Relaxed structures: P63/mmc Ta4AlC3(0001) on Cmc21 Bi2GeO5(100)

10 cells of Ta4AlC3(0001) on 3 of Bi2GeO5(100), with [1-100] along [010]; the film is strained by +3.0% and +1.5% in the plane and −1.9% along its normal. The learned potential PET-MAD placed the film on the substrate, for up to three pairs of terminations. DFT then relaxed up to 6 Å on each side of the interface, with the rest of the substrate held and the rest of the film rigid, and the same atoms of each slab alone.

The interface (10 Al, 36 Bi, 30 C, 18 Ge, 90 O and 40 Ta atoms), relaxed in r2SCAN+rVV10:
224
Lattice="0 5.4836 0 -16.068 0 0 0 0 48" pbc="T T F"
O -11.58 0.635 6.608
O -6.224 0.635 6.608
O -0.868 0.635 6.608
O -14.258 4.865 6.606
O -8.902 4.865 6.606
O -3.546 4.865 6.606
Bi -13.42 1.027 7.5
Bi -8.064 1.027 7.5
Bi -2.708 1.027 7.5
Bi -10.742 4.469 7.495
Bi -5.386 4.469 7.495
Bi -0.03 4.469 7.495
O -15.335 0.476 8.987
O -9.979 0.476 8.987
O -4.623 0.476 8.987
O -12.656 5.013 8.985
O -7.3 5.013 8.985
O -1.944 5.013 8.985
O -12.121 2.351 9.819
O -6.765 2.351 9.819
O -1.409 2.351 9.819
O -14.799 3.139 9.817
O -9.443 3.139 9.817
O -4.087 3.139 9.817
Ge -15.842 1.696 10.106
Ge -10.486 1.696 10.106
Ge -5.13 1.696 10.106
Ge -13.164 3.795 10.104
Ge -7.808 3.795 10.104
Ge -2.452 3.795 10.104
O -15.706 1.156 11.753
O -10.35 1.156 11.753
O -4.994 1.156 11.753
O -13.028 4.335 11.751
O -7.672 4.335 11.751
O -2.316 4.335 11.751
Bi -13.373 1.226 12.751
Bi -8.017 1.226 12.751
Bi -2.661 1.226 12.751
Bi -16.051 4.258 12.751
Bi -10.695 4.258 12.751
Bi -5.339 4.258 12.751
O -11.929 0.052 14.021
O -6.573 0.052 14.021
O -1.217 0.052 14.021
O -14.607 5.431 14.021
O -9.251 5.431 14.021
O -3.895 5.431 14.021
O -14.607 2.69 14.051
O -9.251 2.69 14.051
O -3.895 2.69 14.051
O -11.929 2.794 14.051
O -6.573 2.794 14.051
O -1.217 2.794 14.051
Bi -16.051 1.516 15.321
Bi -10.695 1.516 15.321
Bi -5.339 1.516 15.321
Bi -13.373 3.968 15.321
Bi -8.017 3.968 15.321
Bi -2.661 3.968 15.321
O -12.938 1.806 16.434
O -7.582 1.806 16.434
O -2.226 1.806 16.434
O -15.616 3.678 16.434
O -10.26 3.678 16.434
O -4.904 3.678 16.434
O -14.936 0.492 17.954
O -9.58 0.492 17.954
O -4.224 0.492 17.954
Ge -13.224 1.027 17.954
Ge -7.868 1.027 17.954
Ge -2.512 1.027 17.954
Ge -15.902 4.457 17.954
Ge -10.546 4.457 17.954
Ge -5.19 4.457 17.954
O -12.258 4.992 17.954
O -6.902 4.992 17.954
O -1.546 4.992 17.954
O -12.938 1.806 19.474
O -7.582 1.806 19.474
O -2.226 1.806 19.474
O -15.616 3.678 19.474
O -10.26 3.678 19.474
O -4.904 3.678 19.474
Bi -16.051 1.516 20.587
Bi -10.695 1.516 20.587
Bi -5.339 1.516 20.587
Bi -13.373 3.968 20.587
Bi -8.017 3.968 20.587
Bi -2.661 3.968 20.587
O -11.929 0.052 21.886
O -6.573 0.052 21.886
O -1.217 0.052 21.886
O -14.607 2.69 21.857
O -9.251 2.69 21.857
O -3.895 2.69 21.857
O -11.929 2.794 21.857
O -6.573 2.794 21.857
O -1.217 2.794 21.857
O -14.607 5.431 21.886
O -9.251 5.431 21.886
O -3.895 5.431 21.886
Bi -13.373 1.226 23.156
Bi -8.017 1.226 23.156
Bi -2.661 1.226 23.156
Bi -16.051 4.258 23.156
Bi -10.695 4.258 23.156
Bi -5.339 4.258 23.156
O -4.968 1.313 24.011
O -2.341 4.431 24.231
O -7.55 4.487 24.22
O -15.556 0.874 24.34
O -13.027 4.457 24.253
O -10.257 0.938 24.405
O -1.651 2.085 25.64
Ge -5.137 1.797 25.657
Ge -16.017 1.655 25.806
O -9.522 3.309 25.799
Ge -2.432 3.698 25.803
Ge -13.275 3.757 25.816
Ge -7.804 3.751 25.773
Ge -10.503 1.8 25.888
O -6.838 2.244 25.885
O -12.222 2.334 25.885
O -15.097 3.226 25.886
O -4.178 3.268 26.107
O -4.569 0.53 26.671
O -1.61 4.458 27.109
O -7.343 4.687 27.158
O -13.455 4.644 27.278
O -15.671 0.995 27.375
O -10.141 1.122 27.457
Bi -15.602 4.452 27.899
Bi -5.414 4.694 28.056
Bi -10.008 2.723 28.933
Bi -12.937 1.728 29.368
Bi -6.592 1.773 29.355
Bi -3.213 1.758 29.393
O -0.043 1.758 30.696
O -11.207 4.535 30.691
O -8.157 4.51 30.696
O -4.912 4.522 30.719
O -1.555 4.53 30.682
O -14.614 4.554 30.661
Ta -14.511 2.691 31.722
Ta -8.101 2.664 31.736
Ta -1.66 2.686 31.733
Ta -12.889 5.401 31.698
Ta -9.683 5.402 31.749
Ta -6.518 5.412 31.733
Ta -3.259 5.411 31.697
Ta -0.059 5.441 31.728
Ta -11.339 2.687 31.759
Ta -4.863 2.708 31.754
C -11.307 0.848 32.928
C -4.882 0.845 32.911
C -14.5 0.855 32.923
C -8.093 0.852 32.944
C -1.669 0.855 32.931
C -12.901 3.58 32.923
C -9.701 3.609 32.928
C -6.508 3.565 32.922
C -3.275 3.581 32.924
C -0.05 3.608 32.951
Ta -12.889 1.741 34.168
Ta -9.687 1.737 34.18
Ta -6.502 1.72 34.169
Ta -3.286 1.729 34.166
Ta -0.059 1.754 34.194
Ta -14.475 4.518 34.162
Ta -11.332 4.537 34.176
Ta -8.079 4.546 34.173
Ta -4.866 4.524 34.17
Ta -1.7 4.525 34.166
C -14.512 2.668 35.506
C -11.301 2.669 35.51
C -8.09 2.664 35.504
C -4.882 2.663 35.508
C -1.669 2.666 35.504
C -12.912 5.417 35.514
C -9.696 5.41 35.509
C -6.481 5.406 35.512
C -3.275 5.409 35.51
C -0.055 5.399 35.508
Ta -14.517 0.829 36.799
Ta -11.303 0.829 36.799
Ta -8.09 0.829 36.799
Ta -4.876 0.829 36.799
Ta -1.663 0.829 36.799
Ta -12.91 3.571 36.799
Ta -9.697 3.571 36.799
Ta -6.483 3.571 36.799
Ta -3.269 3.571 36.799
Ta -0.056 3.571 36.799
C -12.911 1.742 38.07
C -9.698 1.742 38.07
C -6.484 1.742 38.07
C -3.271 1.742 38.07
C -0.057 1.742 38.07
C -14.518 4.484 38.07
C -11.305 4.484 38.07
C -8.091 4.484 38.07
C -4.877 4.484 38.07
C -1.664 4.484 38.07
Ta -14.52 2.654 39.227
Ta -11.306 2.654 39.227
Ta -8.093 2.654 39.227
Ta -4.879 2.654 39.227
Ta -1.666 2.654 39.227
Ta -12.913 5.396 39.227
Ta -9.7 5.396 39.227
Ta -6.486 5.396 39.227
Ta -3.272 5.396 39.227
Ta -0.059 5.396 39.227
Al -14.513 0.815 41.386
Al -11.299 0.815 41.386
Al -8.085 0.815 41.386
Al -4.872 0.815 41.386
Al -1.658 0.815 41.386
Al -12.906 3.557 41.386
Al -9.692 3.557 41.386
Al -6.479 3.557 41.386
Al -3.265 3.557 41.386
Al -0.052 3.557 41.386

The strained slab of P63/mmc Ta4AlC3(0001) alone (10 Al, 30 C and 40 Ta atoms), relaxed in r2SCAN+rVV10:
80
Lattice="0 5.4836 0 -16.068 0 0 0 0 23.04" pbc="T T F"
Ta -14.485 2.666 6.703
Ta -11.272 2.666 6.703
Ta -8.058 2.666 6.703
Ta -4.845 2.666 6.703
Ta -1.631 2.666 6.703
Ta -12.878 5.408 6.703
Ta -9.665 5.408 6.703
Ta -6.451 5.408 6.703
Ta -3.238 5.408 6.703
Ta -0.024 5.408 6.703
C -14.485 0.831 7.83
C -11.272 0.831 7.83
C -8.058 0.831 7.83
C -4.844 0.831 7.83
C -1.631 0.831 7.83
C -12.878 3.572 7.83
C -9.665 3.572 7.83
C -6.451 3.572 7.83
C -3.238 3.572 7.83
C -0.024 3.572 7.83
Ta -12.878 1.742 9.115
Ta -9.665 1.742 9.115
Ta -6.451 1.742 9.115
Ta -3.238 1.742 9.115
Ta -0.024 1.742 9.115
Ta -14.485 4.484 9.115
Ta -11.272 4.484 9.115
Ta -8.058 4.484 9.115
Ta -4.844 4.484 9.115
Ta -1.631 4.484 9.115
C -14.485 2.648 10.438
C -11.271 2.648 10.438
C -8.058 2.648 10.438
C -4.844 2.648 10.438
C -1.631 2.648 10.438
C -12.878 5.39 10.438
C -9.665 5.39 10.438
C -6.451 5.39 10.438
C -3.237 5.39 10.438
C -0.024 5.39 10.438
Ta -14.484 0.811 11.732
Ta -11.271 0.811 11.732
Ta -8.057 0.811 11.732
Ta -4.844 0.811 11.732
Ta -1.63 0.811 11.732
Ta -12.878 3.553 11.732
Ta -9.664 3.553 11.732
Ta -6.45 3.553 11.732
Ta -3.237 3.553 11.732
Ta -0.023 3.553 11.732
C -12.879 1.724 13.003
C -9.665 1.724 13.003
C -6.452 1.724 13.003
C -3.238 1.724 13.003
C -0.024 1.724 13.003
C -14.486 4.466 13.003
C -11.272 4.466 13.003
C -8.058 4.466 13.003
C -4.845 4.466 13.003
C -1.631 4.466 13.003
Ta -14.488 2.637 14.16
Ta -11.274 2.637 14.16
Ta -8.06 2.637 14.16
Ta -4.847 2.637 14.16
Ta -1.633 2.637 14.16
Ta -12.881 5.378 14.16
Ta -9.667 5.378 14.16
Ta -6.454 5.378 14.16
Ta -3.24 5.378 14.16
Ta -0.026 5.378 14.16
Al -14.48 0.798 16.319
Al -11.267 0.798 16.319
Al -8.053 0.798 16.319
Al -4.839 0.798 16.319
Al -1.626 0.798 16.319
Al -12.873 3.539 16.319
Al -9.66 3.539 16.319
Al -6.446 3.539 16.319
Al -3.233 3.539 16.319
Al -0.019 3.539 16.319
